Relaxed surfaces of KSi3P2 (C2/m)

Miller indices refer to the conventional cell with roughly a = 12.7 Å, b = 3.7 Å, c = 12.5 Å, beta = 113.9°. A slab's termination, or an adsorbate's site, needn't be the most stable one. Unless it was free, the lattice is the bulk crystal's, which may come from another functional.

A (001) slab (2 K, 4 P and 6 Si atoms), relaxed in r2SCAN+rVV10:
12
Lattice="3.5971 0 0 -1.7986 6.344 0 0 0 25.1745" pbc="T T F"
K 1.799 5.245 7.927
P 0 2.492 8.523
Si 1.799 2.212 9.852
P 0 6.324 10.322
Si 1.799 5.76 11.584
Si 1.799 3.426 11.901
Si 0 2.918 13.273
Si 0 0.584 13.59
P 1.799 0.02 14.852
Si 0 4.132 15.322
P 1.799 3.852 16.652
K 0 1.099 17.247
